Relaxed structures from a DFT study of these cases:
- a 2-atom Pt cluster on bare GaN(10-10)
- a single Pt adatom on bare GaN(10-10)
- a 3-atom Pt cluster on bare GaN(10-10)
- a 4-atom Pt cluster on bare GaN(10-10)
- a 5-atom Pt cluster on bare GaN(10-10)
- a 6-atom Pt cluster on bare GaN(10-10)

They can include metastable forms and reference structures, such as a clean host or a free molecule. Learned potentials proposed many of the starting structures, and made any amorphous part.

A slab (Ga48N48Pt3), relaxed in r2SCAN+rVV10 with the first 48 atoms held:
99
Lattice="10.8451 0 0 -4.9375 9.0948 0 0 0 27.6" pbc="T T F"
N 8.517 0.959 2
N 0.464 2.475 2
N 3.256 3.991 2
N 6.048 5.507 2
N -2.005 7.022 2
N 0.787 8.538 2
Ga 1.319 0.9 2.248
Ga 4.111 2.416 2.248
Ga 6.903 3.932 2.248
Ga -1.15 5.448 2.248
Ga 1.642 6.964 2.248
Ga 4.434 8.479 2.248
Ga 6.825 0.746 2.797
Ga -1.228 2.262 2.797
Ga 1.564 3.778 2.797
Ga 4.356 5.293 2.797
Ga -3.697 6.809 2.797
Ga -0.904 8.325 2.797
N 3.105 0.939 2.882
N 5.898 2.455 2.882
N -2.156 3.97 2.882
N 0.637 5.486 2.882
N 3.429 7.002 2.882
N -4.624 8.518 2.882
N 7.118 0.207 4.729
N -0.935 1.723 4.729
N 1.857 3.238 4.729
N 4.649 4.754 4.729
N -3.404 6.27 4.729
N -0.612 7.786 4.729
Ga -0.011 0.02 4.779
Ga 2.781 1.536 4.779
Ga 5.573 3.052 4.779
Ga -2.48 4.567 4.779
Ga 0.312 6.083 4.779
Ga 3.105 7.599 4.779
N 1.699 0.199 5.649
Ga 8.215 1.514 5.622
N 4.491 1.715 5.649
Ga 0.162 3.03 5.622
N 7.284 3.231 5.649
Ga 2.955 4.546 5.622
N -0.77 4.747 5.649
Ga 5.747 6.062 5.622
N 2.023 6.263 5.649
Ga -2.306 7.578 5.622
N 4.815 7.778 5.649
Ga 0.486 9.093 5.622
Ga 1.395 0.758 7.511
N 8.517 0.961 7.465
Ga 4.183 2.266 7.507
N 0.444 2.467 7.497
Ga 6.989 3.789 7.507
N 3.247 3.984 7.482
Ga -1.072 5.306 7.511
N 6.059 5.51 7.482
Ga 1.71 6.832 7.491
N -1.988 7.034 7.497
Ga 4.507 8.351 7.491
N 0.785 8.538 7.465
Ga 6.796 0.799 8.35
Ga 4.354 5.299 8.337
N 3.085 0.963 8.406
Ga 9.567 2.276 8.402
N 5.872 2.501 8.378
Ga 1.541 3.793 8.355
N -2.165 4.001 8.406
N 0.639 5.516 8.412
Ga -3.697 6.837 8.354
N 3.429 7.001 8.376
Ga -0.889 8.374 8.402
N 6.194 8.532 8.413
N 7.122 0.199 10.118
N 4.666 4.724 10.248
Ga 3.098 7.611 10.199
Ga 0.029 0.035 10.297
Ga 2.829 1.481 10.343
N 9.875 1.691 10.294
Ga 5.615 2.973 10.32
N 1.86 3.196 10.258
Ga 8.383 4.496 10.344
Ga 0.278 6.057 10.297
N -3.373 6.245 10.258
N -0.567 7.798 10.296
Ga 0.064 3.152 10.895
Ga 2.911 4.604 10.912
Ga 5.721 6.133 10.912
Ga -2.354 7.726 10.894
N 1.692 0.194 11.146
N 4.493 1.719 11.133
N 7.279 3.228 11.133
N -0.764 4.75 11.148
Ga 5.478 0.131 11.206
Ga 8.077 1.54 11.205
N 2.035 6.223 11.15
N 4.839 7.749 11.153
Pt 1.743 7.566 12.699
Pt 3.861 8.718 12.701
Pt 6.726 0.908 13.44

A slab (Ga48N48Pt3, net moment 2 μB), relaxed in r2SCAN+rVV10 with the first 48 atoms held:
99
Lattice="10.8451 0 0 -4.9375 9.0948 0 0 0 27.6" pbc="T T F"
N 8.517 0.959 2
N 0.464 2.475 2
N 3.256 3.991 2
N 6.048 5.507 2
N -2.005 7.022 2
N 0.787 8.538 2
Ga 1.319 0.9 2.248
Ga 4.111 2.416 2.248
Ga 6.903 3.932 2.248
Ga -1.15 5.448 2.248
Ga 1.642 6.964 2.248
Ga 4.434 8.479 2.248
Ga 6.825 0.746 2.797
Ga -1.228 2.262 2.797
Ga 1.564 3.778 2.797
Ga 4.356 5.293 2.797
Ga -3.697 6.809 2.797
Ga -0.904 8.325 2.797
N 3.105 0.939 2.882
N 5.898 2.455 2.882
N -2.156 3.97 2.882
N 0.637 5.486 2.882
N 3.429 7.002 2.882
N -4.624 8.518 2.882
N 7.118 0.207 4.729
N -0.935 1.723 4.729
N 1.857 3.238 4.729
N 4.649 4.754 4.729
N -3.404 6.27 4.729
N -0.612 7.786 4.729
Ga -0.011 0.02 4.779
Ga 2.781 1.536 4.779
Ga 5.573 3.052 4.779
Ga -2.48 4.567 4.779
Ga 0.312 6.083 4.779
Ga 3.105 7.599 4.779
N 1.699 0.199 5.649
Ga 8.215 1.514 5.622
N 4.491 1.715 5.649
Ga 0.162 3.03 5.622
N 7.284 3.231 5.649
Ga 2.955 4.546 5.622
N -0.77 4.747 5.649
Ga 5.747 6.062 5.622
N 2.023 6.263 5.649
Ga -2.306 7.578 5.622
N 4.815 7.778 5.649
Ga 0.486 9.093 5.622
Ga 1.398 0.758 7.521
N 8.527 0.963 7.458
Ga 4.173 2.268 7.494
N 0.457 2.47 7.484
Ga 6.992 3.797 7.49
N 3.249 3.988 7.485
Ga -1.077 5.301 7.524
N 6.057 5.51 7.48
Ga 1.713 6.821 7.508
N -1.999 7.029 7.5
Ga 4.514 8.349 7.501
N 0.782 8.532 7.466
Ga 6.82 0.775 8.337
N 5.883 2.48 8.332
Ga 4.343 5.328 8.331
N 3.098 0.968 8.433
Ga 9.58 2.288 8.381
Ga 1.537 3.803 8.36
N 8.656 3.999 8.434
N 0.62 5.512 8.414
Ga -3.704 6.833 8.366
N 3.432 7.022 8.389
Ga -0.899 8.36 8.387
N 6.204 8.531 8.426
N 7.136 0.167 10.122
N 9.911 1.711 10.224
Ga 5.612 3.031 10.183
N 4.676 4.748 10.231
Ga 0.028 0.044 10.322
N 1.869 3.206 10.265
N 7.452 6.232 10.288
Ga 3.075 7.571 10.277
N -0.581 7.773 10.294
Ga 2.806 1.506 10.365
Ga 8.368 4.488 10.389
Ga 0.32 6.043 10.355
Ga 0.072 3.154 10.899
Ga 2.886 4.676 10.876
Ga 5.684 6.178 10.931
Ga -2.365 7.712 10.909
Ga 5.449 0.091 11.009
N 4.537 1.768 11.093
N 7.248 3.122 11.118
N 2.034 6.251 11.118
N 1.711 0.192 11.15
Ga 8.185 1.46 11.185
N -0.779 4.736 11.155
N 4.809 7.788 11.191
Pt 6.004 1.724 12.754
Pt 4.079 8.922 12.757
Pt 7.798 1.172 14.354

A slab (Ga48N48Pt3, net moment 2 μB), relaxed in r2SCAN+rVV10 with the first 48 atoms held:
99
Lattice="10.8451 0 0 -4.9375 9.0948 0 0 0 27.6" pbc="T T F"
N 8.517 0.959 2
N 0.464 2.475 2
N 3.256 3.991 2
N 6.048 5.507 2
N -2.005 7.022 2
N 0.787 8.538 2
Ga 1.319 0.9 2.248
Ga 4.111 2.416 2.248
Ga 6.903 3.932 2.248
Ga -1.15 5.448 2.248
Ga 1.642 6.964 2.248
Ga 4.434 8.479 2.248
Ga 6.825 0.746 2.797
Ga -1.228 2.262 2.797
Ga 1.564 3.778 2.797
Ga 4.356 5.293 2.797
Ga -3.697 6.809 2.797
Ga -0.904 8.325 2.797
N 3.105 0.939 2.882
N 5.898 2.455 2.882
N -2.156 3.97 2.882
N 0.637 5.486 2.882
N 3.429 7.002 2.882
N -4.624 8.518 2.882
N 7.118 0.207 4.729
N -0.935 1.723 4.729
N 1.857 3.238 4.729
N 4.649 4.754 4.729
N -3.404 6.27 4.729
N -0.612 7.786 4.729
Ga -0.011 0.02 4.779
Ga 2.781 1.536 4.779
Ga 5.573 3.052 4.779
Ga -2.48 4.567 4.779
Ga 0.312 6.083 4.779
Ga 3.105 7.599 4.779
N 1.699 0.199 5.649
Ga 8.215 1.514 5.622
N 4.491 1.715 5.649
Ga 0.162 3.03 5.622
N 7.284 3.231 5.649
Ga 2.955 4.546 5.622
N -0.77 4.747 5.649
Ga 5.747 6.062 5.622
N 2.023 6.263 5.649
Ga -2.306 7.578 5.622
N 4.815 7.778 5.649
Ga 0.486 9.093 5.622
Ga 1.389 0.753 7.513
N 8.519 0.963 7.474
Ga 4.189 2.272 7.511
N 0.446 2.463 7.49
Ga 6.988 3.792 7.513
N 3.257 3.989 7.489
Ga -1.086 5.309 7.498
N 6.067 5.515 7.49
Ga 1.713 6.834 7.483
N -2.009 7.022 7.474
Ga 4.516 8.35 7.498
N 0.786 8.54 7.451
Ga 6.787 0.8 8.349
Ga -0.929 8.386 8.349
N 3.073 0.986 8.399
Ga 9.584 2.272 8.401
N 5.876 2.507 8.398
Ga 1.554 3.769 8.352
N -2.155 4.001 8.437
Ga 4.369 5.298 8.352
N 0.637 5.481 8.375
Ga -3.687 6.843 8.401
N 3.433 6.999 8.375
N 6.195 8.534 8.437
N 7.111 0.196 10.126
N -0.599 7.785 10.126
Ga 0.304 6.111 10.189
Ga 3.085 7.621 10.188
Ga 0.099 0.024 10.343
N -0.905 1.704 10.29
N 1.868 3.193 10.289
Ga 8.302 4.477 10.343
N 4.681 4.72 10.289
N 7.441 6.235 10.291
Ga 2.848 1.421 10.369
Ga 5.633 2.933 10.369
Ga 2.905 4.637 10.897
Ga 0.098 3.139 10.951
Ga 5.69 6.175 10.951
Ga 5.415 0.013 11.112
N 4.526 1.651 11.141
N 2.022 6.263 11.075
N 1.76 0.11 11.17
Ga 8.166 1.464 11.166
N 7.325 3.131 11.17
N -0.783 4.792 11.178
Ga -2.237 7.591 11.167
N 4.784 7.815 11.178
Pt -0.85 6.131 12.717
Pt 3.699 8.601 12.717
Pt 1.362 7.481 12.757

A slab (Ga48N48Pt3, net moment 2 μB), relaxed in r2SCAN+rVV10 with the first 48 atoms held:
99
Lattice="10.8451 0 0 -4.9375 9.0948 0 0 0 27.6" pbc="T T F"
N 8.517 0.959 2
N 0.464 2.475 2
N 3.256 3.991 2
N 6.048 5.507 2
N -2.005 7.022 2
N 0.787 8.538 2
Ga 1.319 0.9 2.248
Ga 4.111 2.416 2.248
Ga 6.903 3.932 2.248
Ga -1.15 5.448 2.248
Ga 1.642 6.964 2.248
Ga 4.434 8.479 2.248
Ga 6.825 0.746 2.797
Ga -1.228 2.262 2.797
Ga 1.564 3.778 2.797
Ga 4.356 5.293 2.797
Ga -3.697 6.809 2.797
Ga -0.904 8.325 2.797
N 3.105 0.939 2.882
N 5.898 2.455 2.882
N -2.156 3.97 2.882
N 0.637 5.486 2.882
N 3.429 7.002 2.882
N -4.624 8.518 2.882
N 7.118 0.207 4.729
N -0.935 1.723 4.729
N 1.857 3.238 4.729
N 4.649 4.754 4.729
N -3.404 6.27 4.729
N -0.612 7.786 4.729
Ga -0.011 0.02 4.779
Ga 2.781 1.536 4.779
Ga 5.573 3.052 4.779
Ga -2.48 4.567 4.779
Ga 0.312 6.083 4.779
Ga 3.105 7.599 4.779
N 1.699 0.199 5.649
Ga 8.215 1.514 5.622
N 4.491 1.715 5.649
Ga 0.162 3.03 5.622
N 7.284 3.231 5.649
Ga 2.955 4.546 5.622
N -0.77 4.747 5.649
Ga 5.747 6.062 5.622
N 2.023 6.263 5.649
Ga -2.306 7.578 5.622
N 4.815 7.778 5.649
Ga 0.486 9.093 5.622
Ga 1.394 0.758 7.51
N 8.524 0.96 7.483
Ga 4.179 2.283 7.494
N 0.475 2.482 7.49
Ga 6.977 3.802 7.494
N 3.255 3.991 7.464
Ga -1.072 5.306 7.511
N 6.048 5.507 7.464
Ga 1.718 6.815 7.509
N -2.017 7.017 7.49
Ga 4.518 8.335 7.509
N 0.783 8.532 7.483
Ga 6.823 0.75 8.344
N 3.107 0.964 8.409
Ga -1.231 2.286 8.354
N 5.899 2.453 8.386
Ga 1.571 3.826 8.386
N 8.668 3.983 8.41
Ga 4.328 5.346 8.354
N 0.618 5.516 8.409
Ga 7.104 6.83 8.386
N 3.404 7.048 8.392
Ga -0.923 8.341 8.354
N -4.638 8.55 8.409
N 4.655 4.744 10.127
Ga 5.564 3.069 10.209
N 7.134 0.176 10.269
Ga 2.734 1.505 10.293
N 9.925 1.691 10.266
N 1.88 3.233 10.255
Ga -2.428 4.59 10.293
N 7.433 6.247 10.255
Ga 3.156 7.505 10.344
N -0.594 7.755 10.266
Ga 0.373 6.03 10.352
Ga 5.908 9.035 10.352
Ga 5.37 0.085 10.919
Ga 8.171 1.606 10.919
Ga 0.108 3.173 10.887
Ga -2.396 7.701 10.887
N 1.702 0.195 11.142
N 4.482 1.709 11.146
N 7.294 3.236 11.146
N -0.767 4.742 11.143
N 2.045 6.232 11.149
N 4.829 7.743 11.149
Ga 2.992 4.617 11.173
Ga 5.667 6.069 11.173
Pt 4.143 2.978 12.737
Pt 6.414 4.211 12.738
Pt 4.294 5.409 13.402

A slab (Ga48N48Pt3, net moment 2 μB), relaxed in r2SCAN+rVV10 with the first 48 atoms held:
99
Lattice="10.8451 0 0 -4.9375 9.0948 0 0 0 27.6" pbc="T T F"
N 8.517 0.959 2
N 0.464 2.475 2
N 3.256 3.991 2
N 6.048 5.507 2
N -2.005 7.022 2
N 0.787 8.538 2
Ga 1.319 0.9 2.248
Ga 4.111 2.416 2.248
Ga 6.903 3.932 2.248
Ga -1.15 5.448 2.248
Ga 1.642 6.964 2.248
Ga 4.434 8.479 2.248
Ga 6.825 0.746 2.797
Ga -1.228 2.262 2.797
Ga 1.564 3.778 2.797
Ga 4.356 5.293 2.797
Ga -3.697 6.809 2.797
Ga -0.904 8.325 2.797
N 3.105 0.939 2.882
N 5.898 2.455 2.882
N -2.156 3.97 2.882
N 0.637 5.486 2.882
N 3.429 7.002 2.882
N -4.624 8.518 2.882
N 7.118 0.207 4.729
N -0.935 1.723 4.729
N 1.857 3.238 4.729
N 4.649 4.754 4.729
N -3.404 6.27 4.729
N -0.612 7.786 4.729
Ga -0.011 0.02 4.779
Ga 2.781 1.536 4.779
Ga 5.573 3.052 4.779
Ga -2.48 4.567 4.779
Ga 0.312 6.083 4.779
Ga 3.105 7.599 4.779
N 1.699 0.199 5.649
Ga 8.215 1.514 5.622
N 4.491 1.715 5.649
Ga 0.162 3.03 5.622
N 7.284 3.231 5.649
Ga 2.955 4.546 5.622
N -0.77 4.747 5.649
Ga 5.747 6.062 5.622
N 2.023 6.263 5.649
Ga -2.306 7.578 5.622
N 4.815 7.778 5.649
Ga 0.486 9.093 5.622
Ga 1.4 0.762 7.505
N 8.515 0.954 7.481
Ga 4.187 2.272 7.519
N 0.468 2.476 7.486
Ga 6.969 3.797 7.499
N 3.268 3.993 7.486
Ga -1.074 5.307 7.504
N 6.043 5.506 7.464
Ga 1.723 6.82 7.508
N -2.002 7.022 7.465
Ga 4.508 8.332 7.504
N 0.786 8.54 7.486
Ga 9.602 2.28 8.346
Ga 7.121 6.846 8.344
Ga 6.814 0.767 8.36
N 3.085 0.958 8.432
N 5.896 2.478 8.424
Ga 1.56 3.809 8.354
N 8.669 3.974 8.392
Ga 4.358 5.34 8.386
N 0.624 5.506 8.395
N 3.411 7.035 8.401
Ga -0.928 8.344 8.359
N -4.639 8.559 8.39
N -3.384 6.257 10.134
N 4.673 4.748 10.244
N -0.575 7.759 10.236
N 7.147 0.187 10.273
N 9.91 1.691 10.26
Ga 5.532 3.031 10.316
N 1.88 3.202 10.262
Ga -2.448 4.585 10.264
Ga 0.353 6.046 10.322
Ga 3.159 7.54 10.346
Ga 5.879 9.028 10.298
Ga 2.813 1.498 10.354
Ga 5.355 0.123 10.9
Ga 8.153 1.631 10.938
Ga 0.092 3.168 10.874
Ga 2.904 4.688 10.891
Ga -2.304 7.562 10.984
N -0.771 4.741 11.099
N 2.028 6.256 11.131
N 4.838 7.729 11.129
N 1.666 0.198 11.16
N 4.501 1.702 11.156
N 7.266 3.251 11.201
Ga 5.784 6.124 11.189
Pt 6.933 4.589 12.733
Pt -3.418 8.269 12.939
Pt 7.263 6.333 14.357

A slab (Ga48N48Pt3, net moment 2 μB), relaxed in r2SCAN+rVV10 with the first 48 atoms held:
99
Lattice="10.8451 0 0 -4.9375 9.0948 0 0 0 27.6" pbc="T T F"
N 8.517 0.959 2
N 0.464 2.475 2
N 3.256 3.991 2
N 6.048 5.507 2
N -2.005 7.022 2
N 0.787 8.538 2
Ga 1.319 0.9 2.248
Ga 4.111 2.416 2.248
Ga 6.903 3.932 2.248
Ga -1.15 5.448 2.248
Ga 1.642 6.964 2.248
Ga 4.434 8.479 2.248
Ga 6.825 0.746 2.797
Ga -1.228 2.262 2.797
Ga 1.564 3.778 2.797
Ga 4.356 5.293 2.797
Ga -3.697 6.809 2.797
Ga -0.904 8.325 2.797
N 3.105 0.939 2.882
N 5.898 2.455 2.882
N -2.156 3.97 2.882
N 0.637 5.486 2.882
N 3.429 7.002 2.882
N -4.624 8.518 2.882
N 7.118 0.207 4.729
N -0.935 1.723 4.729
N 1.857 3.238 4.729
N 4.649 4.754 4.729
N -3.404 6.27 4.729
N -0.612 7.786 4.729
Ga -0.011 0.02 4.779
Ga 2.781 1.536 4.779
Ga 5.573 3.052 4.779
Ga -2.48 4.567 4.779
Ga 0.312 6.083 4.779
Ga 3.105 7.599 4.779
N 1.699 0.199 5.649
Ga 8.215 1.514 5.622
N 4.491 1.715 5.649
Ga 0.162 3.03 5.622
N 7.284 3.231 5.649
Ga 2.955 4.546 5.622
N -0.77 4.747 5.649
Ga 5.747 6.062 5.622
N 2.023 6.263 5.649
Ga -2.306 7.578 5.622
N 4.815 7.778 5.649
Ga 0.486 9.093 5.622
Ga 1.397 0.76 7.505
N 8.521 0.958 7.482
Ga 4.185 2.276 7.507
N 0.47 2.479 7.485
Ga 6.98 3.794 7.507
N 3.258 3.994 7.48
Ga -1.074 5.306 7.506
N 6.045 5.507 7.479
Ga 1.718 6.819 7.501
N -2.011 7.019 7.484
Ga 4.514 8.337 7.501
N 0.786 8.534 7.482
Ga 6.805 0.784 8.342
Ga -1.241 2.3 8.35
N 3.088 0.964 8.401
N 5.884 2.479 8.39
Ga 1.563 3.81 8.373
N -2.168 3.998 8.4
Ga 4.345 5.314 8.379
N 0.625 5.513 8.404
Ga 7.123 6.828 8.37
N 3.416 7.026 8.396
Ga -0.929 8.357 8.35
N 6.205 8.541 8.403
N 7.13 0.186 10.241
N -0.914 1.703 10.25
N 4.668 4.722 10.227
N -0.608 7.758 10.249
Ga 0.04 0.012 10.303
Ga 2.799 1.499 10.335
Ga 5.592 3.017 10.319
N 1.877 3.208 10.251
Ga -2.457 4.532 10.334
Ga 0.293 6.037 10.306
N 7.457 6.237 10.251
Ga 3.113 7.576 10.265
Ga 5.343 0.138 10.879
Ga 8.143 1.659 10.879
Ga 0.102 3.173 10.897
Ga -2.391 7.709 10.898
Ga 5.727 6.08 11.045
N 1.703 0.198 11.145
N 4.494 1.714 11.119
N 7.283 3.229 11.12
Ga 2.951 4.575 11.053
N -0.77 4.742 11.144
N 2.006 6.26 11.061
N 4.824 7.79 11.063
Pt 2.593 5.893 13.037
Pt 4.822 7.124 13.035
Pt 4.172 5.727 14.963

A slab (Ga48N48Pt3), relaxed in PBEsol with the first 48 atoms held:
99
Lattice="10.8451 0 0 -4.9375 9.0948 0 0 0 27.6" pbc="T T F"
N 8.517 0.959 2
N 0.464 2.475 2
N 3.256 3.991 2
N 6.048 5.507 2
N -2.005 7.022 2
N 0.787 8.538 2
Ga 1.319 0.9 2.248
Ga 4.111 2.416 2.248
Ga 6.903 3.932 2.248
Ga -1.15 5.448 2.248
Ga 1.642 6.964 2.248
Ga 4.434 8.479 2.248
Ga 6.825 0.746 2.797
Ga -1.228 2.262 2.797
Ga 1.564 3.778 2.797
Ga 4.356 5.293 2.797
Ga -3.697 6.809 2.797
Ga -0.904 8.325 2.797
N 3.105 0.939 2.882
N 5.898 2.455 2.882
N -2.156 3.97 2.882
N 0.637 5.486 2.882
N 3.429 7.002 2.882
N -4.624 8.518 2.882
N 7.118 0.207 4.729
N -0.935 1.723 4.729
N 1.857 3.238 4.729
N 4.649 4.754 4.729
N -3.404 6.27 4.729
N -0.612 7.786 4.729
Ga -0.011 0.02 4.779
Ga 2.781 1.536 4.779
Ga 5.573 3.052 4.779
Ga -2.48 4.567 4.779
Ga 0.312 6.083 4.779
Ga 3.105 7.599 4.779
N 1.699 0.199 5.649
Ga 8.215 1.514 5.622
N 4.491 1.715 5.649
Ga 0.162 3.03 5.622
N 7.284 3.231 5.649
Ga 2.955 4.546 5.622
N -0.77 4.747 5.649
Ga 5.747 6.062 5.622
N 2.023 6.263 5.649
Ga -2.306 7.578 5.622
N 4.815 7.778 5.649
Ga 0.486 9.093 5.622
Ga 1.387 0.752 7.516
N 8.52 0.962 7.477
Ga 4.188 2.274 7.512
N 0.443 2.463 7.497
Ga 6.99 3.794 7.516
N 3.256 3.991 7.492
Ga -1.086 5.306 7.503
N 6.069 5.517 7.497
Ga 1.712 6.834 7.488
N -2.009 7.022 7.477
Ga 4.518 8.348 7.503
N 0.786 8.54 7.451
Ga 6.785 0.803 8.349
Ga -0.93 8.389 8.35
N 3.072 0.989 8.404
Ga 9.582 2.268 8.416
N 5.874 2.51 8.404
Ga 1.554 3.768 8.361
N -2.154 3.999 8.447
Ga 4.37 5.297 8.361
N 0.639 5.482 8.386
Ga -3.683 6.842 8.416
N 3.432 6.998 8.386
N 6.196 8.533 8.447
N 7.104 0.199 10.128
N -0.598 7.793 10.128
Ga 0.28 6.104 10.197
Ga 3.105 7.638 10.197
N -0.915 1.69 10.312
N 1.867 3.194 10.299
N 4.681 4.721 10.299
N 7.457 6.236 10.312
Ga 0.103 0.017 10.359
Ga 2.849 1.421 10.375
Ga 5.633 2.933 10.375
Ga 8.305 4.47 10.358
Ga 2.91 4.627 10.92
Ga 0.092 3.132 10.963
Ga 5.7 6.177 10.963
Ga 5.411 0.021 11.122
N 2.017 6.273 11.093
N 1.762 0.119 11.192
Ga 8.149 1.46 11.19
N 4.521 1.66 11.162
N 7.317 3.134 11.192
N -0.788 4.778 11.208
Ga -2.225 7.603 11.19
N 4.799 7.811 11.209
Pt -0.77 6.169 12.718
Pt 1.398 7.414 12.701
Pt 3.622 8.554 12.718

A slab (Ga48N48Pt3), relaxed in rev-vdW-DF2 with the first 48 atoms held:
99
Lattice="10.8451 0 0 -4.9375 9.0948 0 0 0 27.6" pbc="T T F"
N 8.517 0.959 2
N 0.464 2.475 2
N 3.256 3.991 2
N 6.048 5.507 2
N -2.005 7.022 2
N 0.787 8.538 2
Ga 1.319 0.9 2.248
Ga 4.111 2.416 2.248
Ga 6.903 3.932 2.248
Ga -1.15 5.448 2.248
Ga 1.642 6.964 2.248
Ga 4.434 8.479 2.248
Ga 6.825 0.746 2.797
Ga -1.228 2.262 2.797
Ga 1.564 3.778 2.797
Ga 4.356 5.293 2.797
Ga -3.697 6.809 2.797
Ga -0.904 8.325 2.797
N 3.105 0.939 2.882
N 5.898 2.455 2.882
N -2.156 3.97 2.882
N 0.637 5.486 2.882
N 3.429 7.002 2.882
N -4.624 8.518 2.882
N 7.118 0.207 4.729
N -0.935 1.723 4.729
N 1.857 3.238 4.729
N 4.649 4.754 4.729
N -3.404 6.27 4.729
N -0.612 7.786 4.729
Ga -0.011 0.02 4.779
Ga 2.781 1.536 4.779
Ga 5.573 3.052 4.779
Ga -2.48 4.567 4.779
Ga 0.312 6.083 4.779
Ga 3.105 7.599 4.779
N 1.699 0.199 5.649
Ga 8.215 1.514 5.622
N 4.491 1.715 5.649
Ga 0.162 3.03 5.622
N 7.284 3.231 5.649
Ga 2.955 4.546 5.622
N -0.77 4.747 5.649
Ga 5.747 6.062 5.622
N 2.023 6.263 5.649
Ga -2.306 7.578 5.622
N 4.815 7.778 5.649
Ga 0.486 9.093 5.622
Ga 1.391 0.749 7.535
N 8.518 0.963 7.493
Ga 4.191 2.269 7.532
N 0.444 2.464 7.51
Ga 6.991 3.789 7.535
N 3.256 3.99 7.506
Ga -1.085 5.304 7.52
N 6.068 5.517 7.51
Ga 1.714 6.831 7.504
N -2.009 7.024 7.493
Ga 4.519 8.346 7.52
N 0.785 8.542 7.47
Ga 6.79 0.795 8.391
N 3.073 0.986 8.444
Ga 9.586 2.267 8.447
N 5.876 2.508 8.444
Ga 1.556 3.765 8.394
Ga 4.371 5.293 8.394
N 0.638 5.483 8.419
Ga -3.684 6.838 8.447
N 3.431 6.999 8.419
Ga -0.927 8.381 8.392
N -2.155 4.001 8.483
N 6.195 8.534 8.483
N 7.109 0.2 10.188
Ga 0.293 6.101 10.245
Ga 3.1 7.625 10.245
N -0.601 7.79 10.188
N 1.867 3.193 10.342
N 4.682 4.721 10.342
Ga 0.097 0.016 10.408
Ga 2.847 1.422 10.429
N -0.918 1.696 10.355
Ga 5.633 2.935 10.429
Ga 8.309 4.475 10.407
N 7.454 6.241 10.355
Ga 2.915 4.62 11.001
Ga 0.1 3.123 11.052
Ga 5.703 6.164 11.052
Ga 5.414 0.017 11.203
N 4.518 1.665 11.238
N 2.019 6.269 11.157
N 1.751 0.128 11.27
Ga 8.155 1.466 11.266
N 7.315 3.149 11.27
N -0.779 4.79 11.276
Ga -2.233 7.601 11.266
N 4.784 7.81 11.276
Pt -0.813 6.152 12.831
Pt 1.388 7.43 12.817
Pt 3.66 8.581 12.831

A slab (Ga48N48Pt3, net moment 2 μB), relaxed in PBEsol with the first 48 atoms held:
99
Lattice="10.8451 0 0 -4.9375 9.0948 0 0 0 27.6" pbc="T T F"
N 8.517 0.959 2
N 0.464 2.475 2
N 3.256 3.991 2
N 6.048 5.507 2
N -2.005 7.022 2
N 0.787 8.538 2
Ga 1.319 0.9 2.248
Ga 4.111 2.416 2.248
Ga 6.903 3.932 2.248
Ga -1.15 5.448 2.248
Ga 1.642 6.964 2.248
Ga 4.434 8.479 2.248
Ga 6.825 0.746 2.797
Ga -1.228 2.262 2.797
Ga 1.564 3.778 2.797
Ga 4.356 5.293 2.797
Ga -3.697 6.809 2.797
Ga -0.904 8.325 2.797
N 3.105 0.939 2.882
N 5.898 2.455 2.882
N -2.156 3.97 2.882
N 0.637 5.486 2.882
N 3.429 7.002 2.882
N -4.624 8.518 2.882
N 7.118 0.207 4.729
N -0.935 1.723 4.729
N 1.857 3.238 4.729
N 4.649 4.754 4.729
N -3.404 6.27 4.729
N -0.612 7.786 4.729
Ga -0.011 0.02 4.779
Ga 2.781 1.536 4.779
Ga 5.573 3.052 4.779
Ga -2.48 4.567 4.779
Ga 0.312 6.083 4.779
Ga 3.105 7.599 4.779
N 1.699 0.199 5.649
Ga 8.215 1.514 5.622
N 4.491 1.715 5.649
Ga 0.162 3.03 5.622
N 7.284 3.231 5.649
Ga 2.955 4.546 5.622
N -0.77 4.747 5.649
Ga 5.747 6.062 5.622
N 2.023 6.263 5.649
Ga -2.306 7.578 5.622
N 4.815 7.778 5.649
Ga 0.486 9.093 5.622
Ga 1.4 0.763 7.508
N 8.515 0.954 7.483
Ga 4.188 2.271 7.525
N 0.468 2.477 7.489
Ga 6.968 3.796 7.504
N 3.269 3.993 7.49
Ga -1.075 5.305 7.509
N 6.043 5.506 7.466
Ga 1.723 6.82 7.511
N -2.001 7.022 7.467
Ga 4.509 8.332 7.507
N 0.786 8.54 7.49
Ga 7.121 6.846 8.346
Ga 6.814 0.769 8.369
N 3.083 0.958 8.444
Ga 9.601 2.28 8.354
N 5.895 2.48 8.437
Ga 1.561 3.809 8.362
N 8.667 3.974 8.403
Ga 4.359 5.34 8.396
N 0.624 5.507 8.402
N 3.411 7.035 8.408
Ga -0.928 8.342 8.368
N -4.638 8.56 8.398
N -3.386 6.256 10.137
N -0.575 7.758 10.248
N 7.148 0.187 10.282
N 9.912 1.688 10.269
Ga 5.532 3.033 10.336
N 1.883 3.2 10.273
Ga -2.45 4.585 10.281
N 4.677 4.752 10.258
Ga 0.355 6.045 10.328
Ga 5.879 9.027 10.307
Ga 2.813 1.495 10.369
Ga 3.158 7.54 10.353
Ga 5.355 0.129 10.904
Ga 0.091 3.171 10.877
Ga 2.903 4.694 10.896
Ga 8.154 1.633 10.953
Ga -2.304 7.555 10.994
N -0.77 4.745 11.115
N 4.833 7.733 11.146
N 1.662 0.201 11.199
N 4.498 1.704 11.182
N 7.264 3.252 11.233
Ga 5.79 6.131 11.208
N 2.025 6.26 11.151
Pt 6.957 4.597 12.739
Pt -3.477 8.24 12.928
Pt 7.113 6.352 14.381
